Relaxed structures: W on ZnTe(110)

The contact is strained to fit the semiconductor's face, in one or more orientations, and the learned potential PET-MAD chose the terminations. DFT then relaxed each cell, with the semiconductor's middle held.

A periodic cell with two interfaces (Te37W63Zn31), relaxed in r2SCAN:
131
Lattice="0 6.1147 0 -12.9711 0 0 3.2748 -1.1389 37.9484" pbc="T T T"
Zn -8.647 0 1.081
Zn -4.324 0 1.081
Zn 0 0 1.081
Te -10.809 1.529 1.081
Te -6.486 1.529 1.081
Te -2.162 1.529 1.081
Zn -10.809 3.057 3.243
Zn -6.486 3.057 3.243
Zn -2.162 3.057 3.243
Te -8.647 4.586 3.243
Te -4.324 4.586 3.243
Te 0 4.586 3.243
Zn -8.647 0 5.405
Zn -4.324 0 5.405
Zn 0 0 5.405
Te -10.809 1.529 5.405
Te -6.486 1.529 5.405
Te -2.162 1.529 5.405
Zn -10.945 3.097 7.512
Te -8.692 4.51 7.51
Zn -2.218 2.996 7.617
Zn -6.486 3.059 7.587
Te -4.353 4.6 7.593
Te -0.116 4.605 7.585
Zn -8.708 0.342 9.181
Zn -4.325 0.206 9.566
Te -10.951 1.52 9.578
Zn -0.187 0.074 9.711
Te -6.565 1.625 9.831
Te -2.252 1.728 9.93
Te -0.079 4.971 12.247
Te -7.274 4.962 12.3
Te -3.7 5.13 12.29
Zn -6.756 2.048 12.64
Te -10.231 1.974 12.712
Zn -3.651 1.904 12.824
W -1.76 0.37 14.14
W -5.417 0.371 14.207
W -5.244 3.672 14.153
W -2.125 3.697 14.181
W -8.489 0.451 14.282
W 1.02 0.47 14.285
W -8.563 3.557 14.288
W 1.149 3.568 14.324
W -6.952 2.035 15.718
W -3.684 2.017 15.671
W -10.199 2.012 15.763
W -0.453 2.048 15.766
W -10.184 5.08 15.793
W -6.915 5.078 15.81
W -3.663 5.106 15.752
W -0.462 5.081 15.871
W -5.311 0.503 17.34
W -5.307 3.543 17.325
W -8.571 0.496 17.386
W -2.067 0.508 17.359
W 1.168 0.502 17.411
W -8.57 3.549 17.383
W -2.083 3.547 17.369
W 1.17 3.55 17.416
W -6.945 2.024 18.912
W -3.69 2.027 18.919
W -6.953 5.085 18.927
W -3.696 5.088 18.912
W -10.193 2.033 18.967
W -0.45 2.032 18.967
W -10.192 5.086 18.98
W -0.448 5.088 18.993
W -5.324 0.493 20.498
W -5.319 3.554 20.473
W -2.059 3.555 20.542
W -8.589 0.498 20.573
W -2.059 0.497 20.55
W 1.165 0.502 20.624
W -8.583 3.555 20.551
W 1.164 3.557 20.601
W -6.951 2.022 22.065
W -3.679 2.014 22.085
W -6.96 5.088 22.077
W -3.686 5.092 22.06
W -10.187 2.032 22.179
W -0.455 2.032 22.168
W -10.195 5.096 22.19
W -0.463 5.098 22.202
W -5.3 3.533 23.533
W -5.327 0.496 23.663
W -8.524 3.556 23.721
W -2.136 3.558 23.719
W -8.551 0.507 23.802
W -2.098 0.503 23.78
W 1.157 3.564 23.8
W 1.151 0.523 23.894
W -3.846 5.03 25.132
W -6.773 2.182 25.175
W -6.798 4.964 25.153
W -10.09 2.101 25.345
Zn -3.869 2.138 25.308
W -0.608 2.129 25.336
W -10.167 5.024 25.359
W -0.52 5.05 25.385
Te -8.169 0.487 26.806
Te -2.426 0.46 26.833
Te 1.163 0.48 26.858
Te -5.371 3.725 27.247
Te -0.976 3.614 27.838
Te -9.709 3.619 27.856
Zn 1.137 2.543 28.814
Te -7.527 0.547 30.294
Te -3.243 0.55 30.297
Te 1.113 0.413 30.442
Zn -9.575 5.076 30.439
Zn -1.181 5.116 30.487
Zn -5.387 -0.8 30.741
Zn -7.535 1.918 32.544
Zn -3.211 1.918 32.544
Zn 1.113 1.918 32.544
Te -9.696 3.447 32.544
Te -5.373 3.447 32.544
Te -1.049 3.447 32.544
Te -7.535 0.39 34.706
Te -3.211 0.39 34.706
Te 1.113 0.39 34.706
Zn -9.696 4.976 34.706
Zn -5.373 4.976 34.706
Zn -1.049 4.976 34.706
Zn -7.535 1.918 36.867
Zn -3.211 1.918 36.867
Zn 1.113 1.918 36.867
Te -9.696 3.447 36.867
Te -5.373 3.447 36.867
Te -1.049 3.447 36.867

A periodic cell with two interfaces (Te28W48Zn26), relaxed in r2SCAN:
102
Lattice="4.3237 6.1147 0 -4.3237 6.1147 0 -2.156 1.525 43.3639" pbc="T T T"
Zn -4.324 6.115 1.081
Zn 0 6.115 1.081
Te -2.162 7.643 1.081
Te 2.162 7.643 1.081
Zn -2.162 3.057 3.243
Te 0 4.586 3.243
Zn -2.162 9.172 3.243
Te 0 10.701 3.243
Zn -4.324 6.115 5.405
Zn 0 6.115 5.405
Te -2.162 7.643 5.405
Te 2.162 7.643 5.405
Zn -2.16 3.107 7.498
Te 0.007 4.599 7.593
Zn -2.16 9.12 7.606
Te -0.003 10.713 7.593
Te 2.165 7.548 9.568
Zn -4.157 6.207 9.713
Zn -0.162 6.209 9.711
Te -2.16 7.841 9.865
Zn -2.158 3.197 11.39
Te -0.062 4.737 12.035
Te 0.062 10.846 12.033
Zn 2.16 4.708 13.72
Te 2.168 7.809 13.741
Te -2.156 7.851 13.727
Zn -2.164 4.935 13.756
W -0.001 1.735 15.841
W 0.001 7.85 15.842
W -2.162 3.262 15.999
W -0.006 4.791 15.962
W -2.162 6.335 16.036
W 2.161 6.305 16.012
W -2.162 9.377 16.014
W 0.005 10.906 15.962
W -0.002 3.259 18.207
W -4.325 6.329 18.216
W 0.001 6.329 18.216
W -2.162 7.853 18.239
W 2.162 7.851 18.226
W 0.002 9.373 18.207
W -2.162 4.793 18.271
W -2.162 10.907 18.267
W -2.162 3.264 20.528
W -2.162 6.322 20.537
W 2.162 6.322 20.533
W -4.324 7.849 20.53
W 0.001 7.849 20.53
W -2.162 9.38 20.531
W -0.001 4.795 20.55
W 0 10.91 20.55
W 0 3.262 22.818
W -2.162 4.793 22.838
W -4.324 6.324 22.84
W -0.001 6.324 22.84
W -2.162 7.851 22.837
W 2.161 7.852 22.835
W 0 9.377 22.818
W -2.162 10.908 22.836
W -2.162 3.263 25.102
W -2.162 6.32 25.142
W 2.161 6.322 25.13
W -2.162 9.378 25.099
W -0.002 4.799 25.153
W -4.322 7.844 25.161
W -0.003 7.843 25.161
W 0.001 10.914 25.153
W -2.162 10.921 27.331
W 0.005 3.259 27.407
W -2.162 4.778 27.355
W -2.162 7.848 27.371
W 2.162 7.847 27.354
W -0.006 9.373 27.408
W -4.323 6.323 27.526
W -0.001 6.323 27.527
Zn -2.15 3.176 29.646
Te -2.173 6.278 29.628
Te 2.147 6.319 29.642
Zn -2.154 9.517 29.609
Te -4.255 9.317 31.331
Te -0.054 9.316 31.33
Zn -2.154 7.782 31.975
Te -2.156 12.422 33.498
Zn 0.169 4.677 33.653
Zn -0.159 10.79 33.651
Te -2.157 6.016 33.796
Zn 2.167 7.587 35.758
Te -4.323 9.181 35.772
Te 0.01 9.181 35.772
Zn -2.156 7.69 35.867
Zn 0.006 4.582 37.959
Te -2.156 6.111 37.959
Zn 0.006 10.697 37.959
Te -2.156 12.226 37.959
Zn -2.156 7.64 40.121
Zn 2.168 7.64 40.121
Te -4.318 9.168 40.121
Te 0.006 9.168 40.121
Zn 0.006 4.582 42.283
Te -2.156 6.111 42.283
Zn 0.006 10.697 42.283
Te -2.156 12.226 42.283

A periodic cell with two interfaces (Te43W72Zn37), relaxed in r2SCAN:
152
Lattice="4.3237 6.1147 0 -8.6474 6.1147 0 -0.3416 -0.1542 43.6435" pbc="T T T"
Te -2.162 1.529 1.081
Zn -8.647 6.115 1.081
Zn -4.324 6.115 1.081
Zn 0 6.115 1.081
Te -6.486 7.643 1.081
Te -2.162 7.643 1.081
Zn -2.162 3.057 3.243
Te -4.324 4.586 3.243
Te 0 4.586 3.243
Zn -6.486 9.172 3.243
Zn -2.162 9.172 3.243
Te -4.324 10.701 3.243
Te -2.162 1.529 5.405
Zn -8.647 6.115 5.405
Zn -4.324 6.115 5.405
Zn 0 6.115 5.405
Te -6.486 7.643 5.405
Te -2.162 7.643 5.405
Te -4.322 4.551 7.489
Zn -2.18 9.194 7.528
Zn -2.121 3.049 7.581
Te 0.028 4.602 7.578
Zn -6.477 9.165 7.603
Te -4.317 10.731 7.622
Zn -4.434 6.108 9.587
Te -2.198 7.541 9.574
Zn 0.051 6.192 9.701
Te -2.069 1.529 9.768
Zn -8.559 6.091 9.855
Te -6.499 7.739 9.852
Zn -2.109 9.25 11.469
Zn -2.11 3.443 11.562
Te -4.371 4.633 11.684
Zn 2.107 3.282 12.007
Te 0.007 4.899 11.99
Te -4.197 10.634 12.075
Te 1.242 2.475 14.557
Te -2.632 3.766 14.649
Te -2.266 7.763 14.631
Te 2.696 6.359 14.745
Zn -0.06 5.437 14.776
Te -5.322 6.044 14.77
Zn -3.577 10.644 14.761
W -0.07 1.016 16.92
W -4.393 4.05 16.869
W -1.573 5.034 16.922
W -3.715 6.651 16.929
W -5.887 8.147 16.89
W -3 9.178 16.935
W -5.153 10.677 16.936
W -2.253 2.469 16.966
W 0.593 3.58 16.988
W 1.296 6.086 17.04
W -0.835 7.619 16.975
W -6.589 5.554 17.063
W -0.835 3.032 19.229
W 2.049 4.048 19.238
W -3.004 4.564 19.204
W -5.152 6.09 19.249
W -2.263 7.116 19.229
W -7.309 7.623 19.238
W 0.614 8.133 19.249
W -4.433 8.634 19.217
W -1.55 9.661 19.241
W -3.737 11.184 19.247
W -0.127 5.585 19.283
W 2.776 6.602 19.264
W -0.117 1.002 21.541
W -2.278 2.531 21.55
W -4.436 4.056 21.541
W -1.553 5.072 21.542
W -6.601 5.585 21.544
W 1.327 6.095 21.549
W -3.71 6.6 21.536
W -5.874 8.131 21.537
W -2.997 9.148 21.536
W -5.159 10.675 21.543
W 0.608 3.544 21.552
W -0.833 7.627 21.552
W -0.837 3.043 23.847
W 2.048 4.063 23.831
W -0.117 5.588 23.844
W -5.156 6.096 23.828
W -2.279 7.112 23.833
W -7.322 7.625 23.837
W 0.605 8.131 23.845
W -4.438 8.643 23.835
W -1.553 9.663 23.837
W -3.719 11.194 23.825
W -2.997 4.569 23.854
W 2.766 6.607 23.852
W -0.124 1.008 26.117
W 0.606 3.57 26.139
W -4.426 4.054 26.121
W -6.597 5.583 26.128
W -0.841 7.614 26.15
W -5.881 8.134 26.11
W -3.001 9.155 26.115
W -2.277 2.531 26.166
W -1.562 5.086 26.187
W 1.329 6.095 26.179
W -3.722 6.609 26.171
W -5.155 10.68 26.16
W -0.797 3.017 28.366
W 2.034 4.026 28.396
W -5.13 6.08 28.393
W -2.269 7.166 28.418
W -7.308 7.618 28.356
W 0.574 8.168 28.373
W -1.548 9.684 28.386
W -3.757 11.202 28.372
W 2.73 6.594 28.528
W -4.457 8.637 28.497
W -2.963 4.59 28.562
W -0.121 5.597 28.605
Zn 0.155 0.542 30.542
Te -2.246 2.508 30.655
Zn -4.693 4.634 30.665
Te -3.09 9.751 30.678
Te 1.636 5.16 30.764
Te -1.883 6.039 30.795
Te -5.804 7.467 30.766
Te -4.66 4.462 33.657
Te -0.33 4.494 33.837
Te -4.69 10.741 33.852
Zn -2.485 3.192 34.314
Zn -2.551 9.401 34.352
Zn 1.842 3.294 34.476
Zn -4.649 5.893 35.974
Zn -0.354 5.895 36.034
Zn 3.962 5.953 36.085
Te -6.806 7.429 36.118
Te -2.508 7.459 36.071
Te 1.789 7.459 36.116
Zn -2.504 2.903 38.239
Zn 1.82 2.903 38.239
Te -4.665 4.432 38.239
Te -0.342 4.432 38.239
Zn -2.504 9.018 38.239
Te -4.665 10.546 38.239
Zn -4.665 5.96 40.401
Zn -0.342 5.96 40.401
Zn 3.982 5.96 40.401
Te -6.827 7.489 40.401
Te -2.504 7.489 40.401
Te 1.82 7.489 40.401
Zn -2.504 2.903 42.563
Zn 1.82 2.903 42.563
Te -4.665 4.432 42.563
Te -0.342 4.432 42.563
Zn -2.504 9.018 42.563
Te -4.665 10.546 42.563
